Relaxed structures from a DFT study of Sn on Ta's site at the 1/2⟨111⟩ edge dislocation in Ta (Im-3m)

They can include metastable forms and reference structures, such as a clean host or a free molecule. Learned potentials proposed many of the starting structures, and made any amorphous part.

The defect in the dipole's cell (SnTa413), relaxed in PBEsol with the first 234 atoms held:
414
Lattice="32.7401 0 0 0.522 27.8847 -2.6796 0 0 8.0389" pbc="T T T"
Ta 11.855 17.828 -1.352
Ta 14.636 17.769 -1.359
Ta 6.124 22.392 -1.351
Ta 14.77 22.425 -1.352
Ta 9.01 22.459 -1.354
Ta 11.891 22.471 -1.352
Ta 3.021 26.77 -1.357
Ta 6.016 26.922 -1.368
Ta 8.977 27.024 -1.365
Ta 6.289 17.736 -1.341
Ta 9.064 17.816 -1.35
Ta 17.841 26.846 -1.341
Ta 11.919 27.045 -1.347
Ta 14.866 26.98 -1.337
Ta 6.184 5.792 -0.051
Ta 9.29 5.956 -0.074
Ta 5.526 10.532 -0.064
Ta 8.22 10.731 -0.057
Ta 0.45 1.016 0.001
Ta 18.372 1.148 -0.014
Ta 3.452 1.175 -0.011
Ta 6.456 1.334 -0.024
Ta 15.372 1.312 -0.002
Ta 9.433 1.44 -0.022
Ta 12.394 1.43 0
Ta 24.4 5.441 -0.013
Ta 27.278 5.415 -0.011
Ta 30.16 5.448 -0.01
Ta 0.31 5.53 -0.017
Ta 21.514 5.519 -0.007
Ta 3.221 5.647 -0.031
Ta 18.609 5.633 0.006
Ta 15.654 5.775 0.022
Ta 2.827 10.346 -0.049
Ta 18.999 10.337 0.022
Ta 16.301 10.52 0.037
Ta 13.612 10.721 0.035
Ta 10.917 10.816 -0.008
Ta 5.425 15.317 -0.012
Ta 8.166 15.443 -0.017
Ta 13.68 15.44 -0.005
Ta 10.923 15.487 -0.01
Ta 5.278 20.05 0.007
Ta 8.097 20.133 -0.005
Ta 13.757 20.134 -0.019
Ta 10.927 20.164 -0.012
Ta 5.075 24.625 -0.025
Ta 8.014 24.724 -0.022
Ta 13.852 24.733 -0.004
Ta 10.933 24.766 -0.014
Ta 12.561 5.95 0.053
Ta 7.46 8.271 1.176
Ta 10.058 8.4 1.231
Ta 26.304 3.124 1.326
Ta 29.222 3.143 1.336
Ta 23.382 3.18 1.318
Ta 32.152 3.226 1.341
Ta 20.44 3.291 1.316
Ta 2.375 3.358 1.334
Ta 17.459 3.445 1.331
Ta 5.379 3.523 1.317
Ta 14.437 3.62 1.349
Ta 8.407 3.675 1.308
Ta 11.422 3.705 1.332
Ta 26.337 7.727 1.329
Ta 29.168 7.74 1.324
Ta 23.509 7.775 1.338
Ta 31.992 7.807 1.313
Ta 2.052 7.918 1.29
Ta 4.8 8.064 1.252
Ta 4.556 12.866 1.307
Ta 7.261 13.045 1.297
Ta 10 13.134 1.318
Ta 7.211 17.77 1.335
Ta 9.994 17.827 1.328
Ta 12.784 17.816 1.326
Ta 7.087 22.419 1.327
Ta 9.971 22.469 1.326
Ta 12.85 22.462 1.329
Ta 4.022 26.824 1.318
Ta 15.854 26.941 1.343
Ta 7.006 26.964 1.311
Ta 9.959 27.041 1.319
Ta 12.899 27.032 1.338
Ta 20.7 7.869 1.353
Ta 17.931 8 1.388
Ta 15.235 8.176 1.435
Ta 15.479 12.982 1.357
Ta 12.756 13.113 1.352
Ta 12.629 8.385 1.503
Ta 4.202 5.692 2.644
Ta 7.202 5.856 2.614
Ta 10.363 5.958 2.646
Ta 1.011 10.242 2.645
Ta 3.728 10.404 2.624
Ta 6.424 10.602 2.617
Ta 9.121 10.777 2.63
Ta 1.449 1.067 2.677
Ta 19.371 1.094 2.661
Ta 4.454 1.229 2.664
Ta 16.371 1.258 2.674
Ta 7.45 1.376 2.654
Ta 13.385 1.398 2.68
Ta 10.42 1.453 2.664
Ta 25.359 5.426 2.667
Ta 28.238 5.42 2.67
Ta 22.477 5.488 2.669
Ta 31.122 5.47 2.668
Ta 1.277 5.566 2.659
Ta 19.581 5.592 2.681
Ta 16.645 5.724 2.694
Ta 13.601 5.907 2.734
Ta 17.199 10.456 2.713
Ta 14.51 10.66 2.716
Ta 11.815 10.803 2.696
Ta 6.336 15.366 2.664
Ta 14.595 15.405 2.675
Ta 9.084 15.467 2.664
Ta 11.843 15.481 2.672
Ta 6.216 20.083 2.682
Ta 9.04 20.15 2.671
Ta 14.699 20.112 2.657
Ta 11.871 20.161 2.666
Ta 6.058 24.664 2.655
Ta 8.988 24.746 2.66
Ta 14.828 24.707 2.678
Ta 11.906 24.763 2.67
Ta 8.321 8.349 3.827
Ta 5.696 8.124 3.917
Ta 27.276 3.122 4.009
Ta 21.424 3.248 3.995
Ta 24.357 3.154 4
Ta 30.196 3.165 4.017
Ta 0.395 3.265 4.02
Ta 3.371 3.411 4.008
Ta 18.457 3.39 4.005
Ta 6.389 3.582 3.99
Ta 15.448 3.561 4.022
Ta 9.412 3.696 3.997
Ta 12.428 3.689 4.02
Ta 27.281 7.724 4.008
Ta 0.189 7.84 3.988
Ta 21.633 7.833 4.026
Ta 24.45 7.754 4.015
Ta 30.111 7.757 4.001
Ta 2.975 7.963 3.957
Ta 10.906 8.393 4.021
Ta 5.456 12.93 3.983
Ta 16.379 12.921 4.033
Ta 8.17 13.087 3.979
Ta 10.92 13.139 4.009
Ta 13.668 13.081 4.038
Ta 5.37 17.695 4.024
Ta 8.136 17.797 4.011
Ta 10.925 17.831 4.008
Ta 13.711 17.797 4.004
Ta 5.159 22.36 4.012
Ta 8.049 22.442 4.005
Ta 13.809 22.446 4.009
Ta 10.931 22.473 4.006
Ta 5.021 26.875 3.994
Ta 16.845 26.896 4.022
Ta 7.993 26.998 3.992
Ta 10.939 27.048 4.005
Ta 13.882 27.01 4.021
Ta 18.849 7.953 4.055
Ta 16.126 8.109 4.093
Ta 13.497 8.335 4.184
Ta 17.372 1.202 5.349
Ta 5.456 1.284 5.339
Ta 8.444 1.413 5.335
Ta 26.318 5.417 5.347
Ta 29.198 5.43 5.35
Ta 23.439 5.462 5.347
Ta 32.085 5.498 5.346
Ta 2.246 5.605 5.333
Ta 5.189 5.74 5.317
Ta 8.249 5.922 5.276
Ta 1.921 10.292 5.318
Ta 4.627 10.466 5.299
Ta 7.32 10.672 5.3
Ta 10.018 10.806 5.327
Ta 7.25 15.409 5.342
Ta 10.004 15.482 5.346
Ta 12.814 20.15 5.343
Ta 9.983 20.16 5.349
Ta 4.088 24.581 5.337
Ta 7.038 24.697 5.336
Ta 9.961 24.76 5.342
Ta 32.195 0.968 5.363
Ta 2.45 1.121 5.352
Ta 11.407 1.449 5.353
Ta 14.378 1.357 5.36
Ta 20.549 5.554 5.356
Ta 17.63 5.677 5.368
Ta 14.644 5.837 5.394
Ta 11.507 5.959 5.377
Ta 18.097 10.394 5.388
Ta 15.404 10.589 5.397
Ta 12.712 10.77 5.39
Ta 4.518 15.263 5.351
Ta 15.508 15.362 5.352
Ta 12.762 15.465 5.354
Ta 7.156 20.11 5.358
Ta 15.805 24.675 5.359
Ta 12.879 24.753 5.352
Ta 9.189 8.391 6.52
Ta 3.892 8.011 6.624
Ta 6.586 8.191 6.572
Ta 25.331 3.135 6.682
Ta 28.249 3.129 6.692
Ta 22.405 3.211 6.675
Ta 31.172 3.193 6.699
Ta 1.382 3.31 6.697
Ta 19.451 3.338 6.679
Ta 4.373 3.466 6.682
Ta 16.456 3.501 6.696
Ta 7.401 3.637 6.664
Ta 10.419 3.708 6.684
Ta 13.432 3.663 6.708
Ta 25.393 7.737 6.691
Ta 28.225 7.728 6.686
Ta 22.569 7.802 6.701
Ta 31.052 7.78 6.677
Ta 1.123 7.877 6.66
Ta 19.771 7.909 6.722
Ta 3.656 12.804 6.67
Ta 6.357 12.991 6.659
Ta 14.575 13.037 6.719
Ta 9.083 13.117 6.666
Ta 11.839 13.132 6.7
Ta 17.023 8.051 6.76
Ta 14.357 8.252 6.83
Ta 11.758 8.401 6.805
Ta 25.465 17.057 -1.356
Ta 22.785 17.299 -1.392
Ta 20.092 17.476 -1.381
Ta 17.383 17.646 -1.371
Ta 23.537 22.049 -1.389
Ta 20.556 22.217 -1.36
Ta 17.653 22.337 -1.356
Ta 26.805 26.434 -1.357
Ta 23.839 26.518 -1.368
Ta 20.841 26.683 -1.354
Ta 28.196 17.1 -1.335
Ta 30.88 17.235 -1.311
Ta 0.84 17.42 -1.309
Ta 3.548 17.596 -1.325
Ta 26.751 21.933 -1.336
Ta 29.995 21.984 -1.296
Ta 33.037 22.158 -1.322
Ta 3.23 22.286 -1.34
Ta 29.764 26.478 -1.334
Ta 32.755 26.611 -1.346
Ta 24.703 19.557 -0.224
Ta 22.068 19.772 -0.091
Ta 27.269 0.837 -0.008
Ta 24.329 0.873 -0.025
Ta 30.215 0.892 0.003
Ta 21.368 0.987 -0.027
Ta 24.496 10.089 -0.006
Ta 27.284 10.053 -0.012
Ta 30.071 10.094 -0.016
Ta 21.73 10.189 0.004
Ta 32.836 10.197 -0.028
Ta 24.531 14.773 -0.016
Ta 27.286 14.754 -0.015
Ta 30.036 14.812 0.016
Ta 21.82 14.961 -0.035
Ta 32.745 14.965 0.01
Ta 2.708 15.145 -0.001
Ta 19.123 15.14 -0.021
Ta 16.414 15.311 -0.01
Ta 27.306 19.49 0.041
Ta 2.498 19.924 0.031
Ta 19.342 19.932 -0.044
Ta 16.566 20.053 -0.029
Ta 25.793 24.196 -0.016
Ta 28.802 24.187 -0.002
Ta 22.763 24.32 -0.019
Ta 31.834 24.319 -0.002
Ta 2.108 24.484 -0.015
Ta 19.75 24.498 -0.007
Ta 16.783 24.64 0.002
Ta 29.889 19.562 0.138
Ta 32.521 19.769 0.074
Ta 26.364 12.407 1.325
Ta 29.125 12.421 1.331
Ta 23.61 12.477 1.324
Ta 31.87 12.53 1.331
Ta 20.883 12.626 1.332
Ta 1.852 12.686 1.319
Ta 18.178 12.795 1.346
Ta 26.385 17.081 1.31
Ta 23.699 17.229 1.29
Ta 21 17.426 1.288
Ta 4.457 17.647 1.349
Ta 18.294 17.596 1.303
Ta 15.554 17.733 1.317
Ta 24.619 21.972 1.269
Ta 1.286 22.202 1.345
Ta 21.553 22.162 1.309
Ta 4.198 22.325 1.335
Ta 18.617 22.298 1.32
Ta 15.728 22.4 1.326
Ta 27.789 26.43 1.337
Ta 24.826 26.479 1.313
Ta 30.762 26.52 1.342
Ta 21.844 26.628 1.319
Ta 1.021 26.666 1.329
Ta 18.841 26.793 1.336
Ta 29.072 17.136 1.36
Ta 31.778 17.299 1.374
Ta 1.737 17.484 1.366
Ta 27.892 21.926 1.365
Ta 31.047 22.048 1.365
Ta 25.551 19.504 2.468
Ta 22.722 14.9 2.64
Ta 22.956 19.708 2.562
Ta 20.259 19.885 2.609
Ta 17.5 20.015 2.642
Ta 28.248 0.847 2.678
Ta 22.36 0.944 2.65
Ta 25.31 0.852 2.658
Ta 31.202 0.928 2.683
Ta 25.423 10.068 2.671
Ta 28.214 10.06 2.666
Ta 30.997 10.121 2.66
Ta 22.649 10.15 2.68
Ta 19.906 10.283 2.694
Ta 28.216 14.724 2.66
Ta 25.453 14.778 2.658
Ta 30.943 14.855 2.697
Ta 0.907 15.024 2.685
Ta 20.026 15.085 2.654
Ta 3.613 15.205 2.675
Ta 17.321 15.256 2.666
Ta 0.677 19.827 2.724
Ta 3.422 19.97 2.7
Ta 26.781 24.169 2.674
Ta 29.822 24.221 2.682
Ta 23.771 24.26 2.652
Ta 20.754 24.442 2.67
Ta 32.852 24.379 2.673
Ta 3.103 24.536 2.66
Ta 17.769 24.598 2.681
Ta 28.13 19.489 2.818
Ta 30.733 19.639 2.799
Ta 25.64 21.932 3.946
Ta 24.525 12.443 4.003
Ta 27.283 12.395 4.01
Ta 30.042 12.451 4.014
Ta 21.789 12.573 4.009
Ta 32.781 12.576 4.008
Ta 2.754 12.745 3.994
Ta 19.078 12.737 4.021
Ta 27.3 17.016 3.981
Ta 24.577 17.17 3.972
Ta 29.984 17.186 4.049
Ta 21.903 17.363 3.967
Ta 32.685 17.354 4.048
Ta 2.641 17.542 4.04
Ta 19.199 17.539 3.975
Ta 16.47 17.693 3.992
Ta 29.039 21.963 4.041
Ta 22.542 22.111 3.977
Ta 32.068 22.11 4.033
Ta 2.26 22.247 4.021
Ta 19.592 22.259 3.993
Ta 16.69 22.369 4.002
Ta 25.816 26.448 4
Ta 28.772 26.443 4.026
Ta 22.844 26.57 3.995
Ta 31.758 26.563 4.019
Ta 2.024 26.72 4.006
Ta 19.841 26.738 4.012
Ta 23.729 19.645 5.196
Ta 26.291 0.839 5.345
Ta 23.346 0.905 5.331
Ta 20.372 1.04 5.336
Ta 26.353 10.057 5.348
Ta 29.143 10.073 5.346
Ta 31.917 10.158 5.336
Ta 26.37 14.736 5.339
Ta 23.632 14.853 5.322
Ta 20.925 15.021 5.329
Ta 18.224 15.2 5.341
Sn 26.404 19.402 5.278
Ta 21.109 19.831 5.291
Ta 18.416 19.975 5.317
Ta 15.631 20.084 5.334
Ta 24.787 24.199 5.321
Ta 1.11 24.433 5.349
Ta 21.753 24.384 5.345
Ta 29.23 0.864 5.362
Ta 23.571 10.115 5.356
Ta 20.815 10.236 5.368
Ta 29.12 14.784 5.366
Ta 31.843 14.905 5.374
Ta 1.807 15.086 5.361
Ta 31.671 19.703 5.438
Ta 1.586 19.878 5.398
Ta 4.35 20.011 5.373
Ta 27.799 24.154 5.366
Ta 30.827 24.263 5.362
Ta 18.756 24.551 5.357
Ta 29.079 19.532 5.514
Ta 25.446 12.415 6.681
Ta 28.206 12.405 6.689
Ta 22.698 12.523 6.683
Ta 30.957 12.487 6.691
Ta 0.948 12.629 6.683
Ta 19.979 12.679 6.695
Ta 17.278 12.856 6.708

The defect in the dipole's cell (SnTa413), relaxed in PBEsol with the first 233 atoms held:
414
Lattice="32.7401 0 0 0.522 27.8847 -2.6796 0 0 8.0389" pbc="T T T"
Ta 11.855 17.828 -1.352
Ta 14.636 17.769 -1.359
Ta 6.124 22.392 -1.351
Ta 14.77 22.425 -1.352
Ta 9.01 22.459 -1.354
Ta 11.891 22.471 -1.352
Ta 6.016 26.922 -1.368
Ta 8.977 27.024 -1.365
Ta 6.289 17.736 -1.341
Ta 9.064 17.816 -1.35
Ta 17.841 26.846 -1.341
Ta 11.919 27.045 -1.347
Ta 14.866 26.98 -1.337
Ta 6.184 5.792 -0.051
Ta 9.29 5.956 -0.074
Ta 5.526 10.532 -0.064
Ta 8.22 10.731 -0.057
Ta 0.45 1.016 0.001
Ta 18.372 1.148 -0.014
Ta 3.452 1.175 -0.011
Ta 6.456 1.334 -0.024
Ta 15.372 1.312 -0.002
Ta 9.433 1.44 -0.022
Ta 12.394 1.43 0
Ta 24.4 5.441 -0.013
Ta 27.278 5.415 -0.011
Ta 30.16 5.448 -0.01
Ta 0.31 5.53 -0.017
Ta 21.514 5.519 -0.007
Ta 3.221 5.647 -0.031
Ta 18.609 5.633 0.006
Ta 15.654 5.775 0.022
Ta 2.827 10.346 -0.049
Ta 18.999 10.337 0.022
Ta 16.301 10.52 0.037
Ta 13.612 10.721 0.035
Ta 10.917 10.816 -0.008
Ta 5.425 15.317 -0.012
Ta 16.416 15.313 -0.011
Ta 8.166 15.443 -0.017
Ta 13.68 15.44 -0.005
Ta 10.923 15.487 -0.01
Ta 8.097 20.133 -0.005
Ta 13.757 20.134 -0.019
Ta 10.927 20.164 -0.012
Ta 5.075 24.625 -0.025
Ta 16.786 24.638 0.001
Ta 8.014 24.724 -0.022
Ta 13.852 24.733 -0.004
Ta 10.933 24.766 -0.014
Ta 12.561 5.95 0.053
Ta 7.46 8.271 1.176
Ta 10.058 8.4 1.231
Ta 26.304 3.124 1.326
Ta 29.222 3.143 1.336
Ta 23.382 3.18 1.318
Ta 32.152 3.226 1.341
Ta 20.44 3.291 1.316
Ta 2.375 3.358 1.334
Ta 17.459 3.445 1.331
Ta 5.379 3.523 1.317
Ta 14.437 3.62 1.349
Ta 8.407 3.675 1.308
Ta 11.422 3.705 1.332
Ta 26.337 7.727 1.329
Ta 29.168 7.74 1.324
Ta 23.509 7.775 1.338
Ta 31.992 7.807 1.313
Ta 2.052 7.918 1.29
Ta 4.8 8.064 1.252
Ta 4.556 12.866 1.307
Ta 7.261 13.045 1.297
Ta 10 13.134 1.318
Ta 15.557 17.735 1.316
Ta 7.211 17.77 1.335
Ta 9.994 17.827 1.328
Ta 12.784 17.816 1.326
Ta 7.087 22.419 1.327
Ta 15.732 22.398 1.326
Ta 9.971 22.469 1.326
Ta 12.85 22.462 1.329
Ta 4.022 26.824 1.318
Ta 15.854 26.941 1.343
Ta 7.006 26.964 1.311
Ta 9.959 27.041 1.319
Ta 12.899 27.032 1.338
Ta 20.7 7.869 1.353
Ta 17.931 8 1.388
Ta 15.235 8.176 1.435
Ta 15.479 12.982 1.357
Ta 12.756 13.113 1.352
Ta 12.629 8.385 1.503
Ta 4.202 5.692 2.644
Ta 7.202 5.856 2.614
Ta 10.363 5.958 2.646
Ta 3.728 10.404 2.624
Ta 6.424 10.602 2.617
Ta 9.121 10.777 2.63
Ta 1.449 1.067 2.677
Ta 19.371 1.094 2.661
Ta 4.454 1.229 2.664
Ta 16.371 1.258 2.674
Ta 7.45 1.376 2.654
Ta 13.385 1.398 2.68
Ta 10.42 1.453 2.664
Ta 25.359 5.426 2.667
Ta 28.238 5.42 2.67
Ta 22.477 5.488 2.669
Ta 31.122 5.47 2.668
Ta 1.277 5.566 2.659
Ta 19.581 5.592 2.681
Ta 16.645 5.724 2.694
Ta 13.601 5.907 2.734
Ta 19.905 10.285 2.695
Ta 17.199 10.456 2.713
Ta 14.51 10.66 2.716
Ta 11.815 10.803 2.696
Ta 6.336 15.366 2.664
Ta 14.595 15.405 2.675
Ta 9.084 15.467 2.664
Ta 11.843 15.481 2.672
Ta 6.216 20.083 2.682
Ta 9.04 20.15 2.671
Ta 14.699 20.112 2.657
Ta 11.871 20.161 2.666
Ta 6.058 24.664 2.655
Ta 8.988 24.746 2.66
Ta 14.828 24.707 2.678
Ta 11.906 24.763 2.67
Ta 8.321 8.349 3.827
Ta 5.696 8.124 3.917
Ta 27.276 3.122 4.009
Ta 21.424 3.248 3.995
Ta 24.357 3.154 4
Ta 30.196 3.165 4.017
Ta 0.395 3.265 4.02
Ta 3.371 3.411 4.008
Ta 18.457 3.39 4.005
Ta 6.389 3.582 3.99
Ta 15.448 3.561 4.022
Ta 9.412 3.696 3.997
Ta 12.428 3.689 4.02
Ta 27.281 7.724 4.008
Ta 0.189 7.84 3.988
Ta 21.633 7.833 4.026
Ta 24.45 7.754 4.015
Ta 30.111 7.757 4.001
Ta 2.975 7.963 3.957
Ta 10.906 8.393 4.021
Ta 5.456 12.93 3.983
Ta 16.379 12.921 4.033
Ta 8.17 13.087 3.979
Ta 10.92 13.139 4.009
Ta 13.668 13.081 4.038
Ta 8.136 17.797 4.011
Ta 10.925 17.831 4.008
Ta 13.711 17.797 4.004
Ta 8.049 22.442 4.005
Ta 13.809 22.446 4.009
Ta 10.931 22.473 4.006
Ta 5.021 26.875 3.994
Ta 16.845 26.896 4.022
Ta 7.993 26.998 3.992
Ta 10.939 27.048 4.005
Ta 13.882 27.01 4.021
Ta 18.849 7.953 4.055
Ta 16.126 8.109 4.093
Ta 13.497 8.335 4.184
Ta 20.37 1.039 5.337
Ta 17.372 1.202 5.349
Ta 5.456 1.284 5.339
Ta 8.444 1.413 5.335
Ta 26.318 5.417 5.347
Ta 29.198 5.43 5.35
Ta 23.439 5.462 5.347
Ta 32.085 5.498 5.346
Ta 2.246 5.605 5.333
Ta 5.189 5.74 5.317
Ta 8.249 5.922 5.276
Ta 1.921 10.292 5.318
Ta 4.627 10.466 5.299
Ta 7.32 10.672 5.3
Ta 10.018 10.806 5.327
Ta 7.25 15.409 5.342
Ta 10.004 15.482 5.346
Ta 12.814 20.15 5.343
Ta 15.638 20.085 5.333
Ta 9.983 20.16 5.349
Ta 7.038 24.697 5.336
Ta 9.961 24.76 5.342
Ta 2.45 1.121 5.352
Ta 11.407 1.449 5.353
Ta 14.378 1.357 5.36
Ta 20.549 5.554 5.356
Ta 17.63 5.677 5.368
Ta 14.644 5.837 5.394
Ta 11.507 5.959 5.377
Ta 18.097 10.394 5.388
Ta 15.404 10.589 5.397
Ta 12.712 10.77 5.39
Ta 15.508 15.362 5.352
Ta 12.762 15.465 5.354
Ta 7.156 20.11 5.358
Ta 15.805 24.675 5.359
Ta 12.879 24.753 5.352
Ta 9.189 8.391 6.52
Ta 3.892 8.011 6.624
Ta 6.586 8.191 6.572
Ta 25.331 3.135 6.682
Ta 28.249 3.129 6.692
Ta 22.405 3.211 6.675
Ta 31.172 3.193 6.699
Ta 1.382 3.31 6.697
Ta 19.451 3.338 6.679
Ta 4.373 3.466 6.682
Ta 16.456 3.501 6.696
Ta 7.401 3.637 6.664
Ta 10.419 3.708 6.684
Ta 13.432 3.663 6.708
Ta 25.393 7.737 6.691
Ta 28.225 7.728 6.686
Ta 22.569 7.802 6.701
Ta 31.052 7.78 6.677
Ta 1.123 7.877 6.66
Ta 19.771 7.909 6.722
Ta 17.279 12.858 6.708
Ta 6.357 12.991 6.659
Ta 14.575 13.037 6.719
Ta 9.083 13.117 6.666
Ta 11.839 13.132 6.7
Ta 17.023 8.051 6.76
Ta 14.357 8.252 6.83
Ta 11.758 8.401 6.805
Ta 28.208 17.022 -1.364
Ta 25.48 17.127 -1.379
Ta 22.804 17.303 -1.391
Ta 20.105 17.484 -1.388
Ta 17.387 17.647 -1.372
Ta 26.707 21.919 -1.394
Ta 23.546 22.056 -1.387
Ta 20.568 22.215 -1.37
Ta 17.654 22.334 -1.359
Ta 26.802 26.431 -1.354
Ta 23.838 26.526 -1.367
Ta 20.84 26.685 -1.351
Ta 3.025 26.774 -1.358
Ta 30.892 17.238 -1.313
Ta 0.848 17.416 -1.317
Ta 3.55 17.596 -1.327
Ta 30.046 21.995 -1.314
Ta 33.056 22.161 -1.337
Ta 3.232 22.29 -1.344
Ta 29.761 26.468 -1.334
Ta 32.756 26.611 -1.344
Ta 24.62 19.585 -0.174
Ta 22.016 19.775 -0.079
Ta 27.271 0.837 -0.009
Ta 24.331 0.875 -0.026
Ta 30.214 0.89 0.005
Ta 21.368 0.991 -0.025
Ta 24.495 10.089 -0.007
Ta 27.282 10.053 -0.012
Ta 30.071 10.092 -0.017
Ta 21.731 10.193 0.004
Ta 32.836 10.198 -0.029
Ta 27.287 14.727 -0.013
Ta 24.541 14.814 -0.034
Ta 30.033 14.812 0.01
Ta 21.827 14.965 -0.034
Ta 32.748 14.963 0.009
Ta 2.709 15.145 -0.003
Ta 19.127 15.144 -0.022
Sn 27.294 19.385 -0.016
Ta 2.507 19.926 0.027
Ta 19.342 19.931 -0.049
Ta 5.285 20.049 0.007
Ta 16.568 20.051 -0.03
Ta 25.785 24.169 -0.035
Ta 28.799 24.163 0.011
Ta 22.754 24.329 -0.017
Ta 31.833 24.315 -0.004
Ta 2.108 24.488 -0.017
Ta 19.746 24.502 -0.005
Ta 32.572 19.768 0.058
Ta 29.969 19.578 0.152
Ta 26.364 12.399 1.322
Ta 29.125 12.419 1.33
Ta 23.61 12.483 1.321
Ta 31.871 12.528 1.328
Ta 20.883 12.625 1.331
Ta 1.853 12.685 1.318
Ta 18.179 12.797 1.346
Ta 26.37 17.024 1.337
Ta 23.689 17.243 1.288
Ta 20.996 17.418 1.296
Ta 4.459 17.647 1.348
Ta 18.296 17.597 1.304
Ta 24.532 22.003 1.293
Ta 1.28 22.206 1.349
Ta 21.531 22.171 1.316
Ta 4.198 22.326 1.335
Ta 18.619 22.298 1.321
Ta 27.792 26.43 1.329
Ta 24.832 26.479 1.31
Ta 30.756 26.512 1.344
Ta 21.839 26.631 1.322
Ta 1.016 26.664 1.329
Ta 18.836 26.795 1.335
Ta 29.099 17.125 1.353
Ta 31.778 17.299 1.368
Ta 1.741 17.481 1.366
Ta 27.855 21.919 1.37
Ta 31.031 22.045 1.366
Ta 25.581 19.513 2.473
Ta 1.01 10.242 2.645
Ta 22.725 14.908 2.642
Ta 22.969 19.715 2.573
Ta 20.261 19.885 2.628
Ta 17.499 20.015 2.646
Ta 28.25 0.844 2.676
Ta 22.359 0.943 2.652
Ta 25.312 0.851 2.659
Ta 31.202 0.925 2.684
Ta 25.422 10.07 2.671
Ta 28.213 10.057 2.666
Ta 30.995 10.121 2.66
Ta 22.648 10.151 2.679
Ta 25.442 14.741 2.669
Ta 28.204 14.757 2.67
Ta 30.946 14.851 2.695
Ta 0.908 15.026 2.684
Ta 20.026 15.083 2.655
Ta 3.612 15.203 2.673
Ta 17.32 15.258 2.666
Ta 0.679 19.828 2.738
Ta 3.421 19.97 2.7
Ta 26.8 24.172 2.662
Ta 29.807 24.21 2.683
Ta 23.764 24.271 2.658
Ta 20.741 24.448 2.67
Ta 32.837 24.374 2.671
Ta 3.101 24.536 2.659
Ta 17.766 24.598 2.681
Ta 28.164 19.48 2.803
Ta 30.75 19.635 2.794
Ta 24.524 12.444 4.004
Ta 27.283 12.401 4.006
Ta 30.043 12.444 4.01
Ta 21.789 12.577 4.007
Ta 32.781 12.579 4.006
Ta 2.755 12.744 3.993
Ta 19.079 12.738 4.022
Ta 27.289 17.065 4.006
Ta 24.602 17.18 3.974
Ta 29.978 17.176 4.041
Ta 21.903 17.368 3.967
Ta 2.642 17.542 4.038
Ta 19.204 17.544 3.979
Ta 5.373 17.693 4.023
Ta 16.473 17.693 3.992
Ta 25.643 21.937 3.953
Ta 22.536 22.115 3.986
Ta 32.048 22.104 4.032
Ta 2.264 22.247 4.019
Ta 19.586 22.256 3.998
Ta 5.164 22.361 4.011
Ta 16.69 22.368 4.004
Ta 25.817 26.449 3.994
Ta 28.777 26.442 4.02
Ta 22.84 26.579 3.996
Ta 31.754 26.562 4.02
Ta 2.021 26.719 4.005
Ta 19.837 26.74 4.013
Ta 32.68 17.364 4.05
Ta 28.933 21.932 4.063
Ta 26.428 19.481 5.202
Ta 23.841 19.644 5.226
Ta 26.292 0.839 5.343
Ta 23.348 0.906 5.33
Ta 26.351 10.056 5.349
Ta 29.143 10.072 5.344
Ta 31.919 10.155 5.335
Ta 29.132 14.739 5.344
Ta 26.369 14.758 5.344
Ta 23.628 14.854 5.319
Ta 20.928 15.027 5.33
Ta 18.226 15.201 5.342
Ta 4.519 15.262 5.35
Ta 21.17 19.834 5.279
Ta 18.429 19.974 5.316
Ta 24.775 24.218 5.334
Ta 1.11 24.432 5.347
Ta 21.751 24.389 5.346
Ta 4.093 24.584 5.335
Ta 29.231 0.865 5.361
Ta 32.193 0.969 5.362
Ta 23.57 10.118 5.355
Ta 20.816 10.236 5.368
Ta 31.85 14.906 5.373
Ta 1.81 15.084 5.359
Ta 31.619 19.707 5.447
Ta 1.588 19.88 5.389
Ta 4.352 20.012 5.37
Ta 27.782 24.169 5.353
Ta 30.821 24.259 5.36
Ta 18.755 24.551 5.358
Ta 29.009 19.508 5.539
Ta 25.442 12.419 6.683
Ta 28.203 12.399 6.69
Ta 22.698 12.528 6.685
Ta 30.958 12.484 6.692
Ta 0.949 12.629 6.682
Ta 19.98 12.681 6.696
Ta 3.656 12.804 6.669
